Relaxed structures: Im-3m Na(110) on Fm-3m Cu(111)

3 cells of Na(110) on 7 of Cu(111), with [001] along [1-21]; the film is strained by +4.5% and −0.5% in the plane and −2.2% along its normal. The learned potential PET-MAD placed the film on the substrate, for up to three pairs of terminations. DFT then relaxed up to 6 Å on each side of the interface, with the rest of the substrate held and the rest of the film rigid, and the same atoms of each slab alone.

The interface (Cu42Na12), relaxed in r2SCAN+rVV10:
54
Lattice="0 4.3716 0 -8.8338 -2.1858 0 0 0 34.56" pbc="T T F"
Cu -7.571 -1.462 6.579
Cu -6.309 0.724 6.579
Cu -3.785 0.724 6.579
Cu -1.261 0.724 6.579
Cu -5.047 2.909 6.579
Cu -2.523 2.909 6.579
Cu 0.001 2.909 6.579
Cu -6.31 -0.734 8.607
Cu -3.786 -0.734 8.607
Cu -7.572 1.452 8.607
Cu -5.048 1.452 8.607
Cu -2.524 1.452 8.607
Cu 0 1.452 8.607
Cu -1.262 3.638 8.607
Cu -8.829 -2.184 10.639
Cu -7.567 0.002 10.639
Cu -5.043 0.002 10.639
Cu -2.519 0.002 10.639
Cu -6.305 2.188 10.639
Cu -3.781 2.188 10.639
Cu -1.257 2.188 10.639
Cu -7.569 -1.439 12.681
Cu -8.829 0.742 12.681
Cu -6.304 0.747 12.678
Cu -3.781 0.744 12.682
Cu -1.256 0.746 12.682
Cu -5.043 2.93 12.682
Cu -2.52 2.933 12.678
Cu -8.829 -0.712 14.736
Cu -6.303 -0.699 14.712
Cu -3.785 -0.714 14.723
Cu -7.572 1.477 14.712
Cu -5.039 1.472 14.726
Cu -2.52 1.488 14.713
Cu -1.252 3.661 14.713
Cu -2.503 0.034 16.709
Cu -6.314 2.22 16.715
Cu -7.546 0.027 16.762
Cu -5.028 0.001 16.788
Cu -8.825 2.184 16.781
Cu -3.784 2.19 16.79
Cu -1.263 2.209 16.772
Na -8.745 -0.707 19.27
Na -5.779 1.439 19.271
Na -2.864 3.612 19.274
Na -5.77 -0.716 22.306
Na -8.714 1.474 22.302
Na -2.826 1.467 22.304
Na -8.715 -0.711 25.209
Na -5.77 1.474 25.209
Na -2.826 3.66 25.209
Na -5.77 -0.707 28.098
Na -8.715 1.478 28.098
Na -2.825 1.478 28.098

The strained slab of Im-3m Na(110) alone (Na12), relaxed in r2SCAN+rVV10:
12
Lattice="0 4.3716 0 -8.8338 -2.1858 0 0 0 22.4" pbc="T T F"
Na -8.69 -0.696 6.679
Na -5.745 1.489 6.689
Na -2.801 3.675 6.681
Na -5.763 -0.698 9.725
Na -8.708 1.488 9.72
Na -2.82 1.488 9.72
Na -8.713 -0.699 12.62
Na -2.824 -0.699 12.62
Na -5.768 1.487 12.62
Na -5.768 -0.695 15.508
Na -8.713 1.491 15.508
Na -2.823 1.491 15.508
